Relaxed crystal structures

Rb2Ba3Cu2Sb2S10 (C2/m), relaxed in r2SCAN+rVV10:
{"group": "C2/m", "cell": {"a": 15.876, "b": 7.346, "c": 9.256, "beta": 116.01}, "sites": [["Rb", "4i", 0.2896, 0, 0.0661], ["Ba", "2a", 0, 0, 0], ["Ba", "4i", 0.1664, 0, 0.5098], ["Cu", "4h", 0, 0.2926, 0.5], ["Sb", "4i", 0.4332, 0, 0.7814], ["S", "4i", 0.3825, 0, 0.4918], ["S", "8j", 0.0653, 0.1464, 0.7379], ["S", "8j", 0.1697, 0.2552, 0.2198]]}

CuScTi2S6 (R-3), relaxed in r2SCAN+rVV10:
{"group": "R-3", "cell": {"a": 6.084, "c": 17.278}, "sites": [["Sc", "3a", 0, 0, 0], ["Cu", "3b", 0, 0, 0.5], ["Ti", "6c", 0, 0, 0.3253], ["S", "18f", 0.3437, -0.0052, 0.0819]]}

RbCuZnS2 (I-4m2), relaxed in r2SCAN+rVV10:
{"group": "I-4m2", "cell": {"a": 3.881, "c": 13.601}, "sites": [["Rb", "2a", 0, 0, 0], ["Cu", "2c", 0, 0.5, 0.25], ["Zn", "2d", 0, 0.5, 0.75], ["S", "4e", 0, 0, 0.3521]]}

RbCuHgS2 (I-4m2), relaxed in r2SCAN+rVV10:
{"group": "I-4m2", "cell": {"a": 4.063, "c": 13.815}, "sites": [["Rb", "2a", 0, 0, 0], ["Cu", "2c", 0, 0.5, 0.25], ["Hg", "2d", 0, 0.5, 0.75], ["S", "4e", 0, 0, 0.3626]]}

RbCuHgS2 (Cccm), relaxed in r2SCAN+rVV10:
{"group": "Cccm", "cell": {"a": 13.709, "b": 5.553, "c": 6.044}, "sites": [["Cu", "4a", 0, 0, 0.25], ["Hg", "4b", 0, 0.5, 0.25], ["Rb", "4f", 0.25, 0.75, 0], ["S", "8l", 0.1077, 0.2165, 0]]}

YCuTi2S6 (R-3), relaxed in r2SCAN+rVV10:
{"group": "R-3", "cell": {"a": 6.266, "c": 17.326}, "sites": [["Y", "3a", 0, 0, 0], ["Cu", "3b", 0, 0, 0.5], ["Ti", "6c", 0, 0, 0.3234], ["S", "18f", 0.3595, -0.0065, 0.082]]}

CuScTi2S6 (P-31m), relaxed in r2SCAN+rVV10:
{"group": "P-31m", "cell": {"a": 6.009, "c": 5.746}, "sites": [["Sc", "1a", 0, 0, 0], ["Cu", "1b", 0, 0, 0.5], ["Ti", "2c", "1/3", "2/3", 0], ["S", "6k", 0.3458, 0, 0.2504]]}

LiBaCuS2 (P4/nmm), relaxed in r2SCAN+rVV10:
{"group": "P4/nmm", "origin": 1, "cell": {"a": 3.904, "c": 12.702}, "sites": [["Cu", "2a", 0, 0, 0], ["Li", "2b", 0, 0, 0.5], ["Ba", "2c", 0, 0.5, 0.755], ["S", "2c", 0, 0.5, 0.1079], ["S", "2c", 0, 0.5, 0.3876]]}

CuIrS4 (P21/c), relaxed in r2SCAN+rVV10:
{"group": "P2_1/c", "cell": {"a": 5.767, "b": 5.696, "c": 5.688, "beta": 90.95}, "sites": [["Cu", "2a", 0, 0, 0], ["Ir", "2d", 0.5, 0, 0.5], ["S", "4e", 0.3956, 0.3841, 0.3832], ["S", "4e", 0.1093, 0.6019, 0.8948]]}
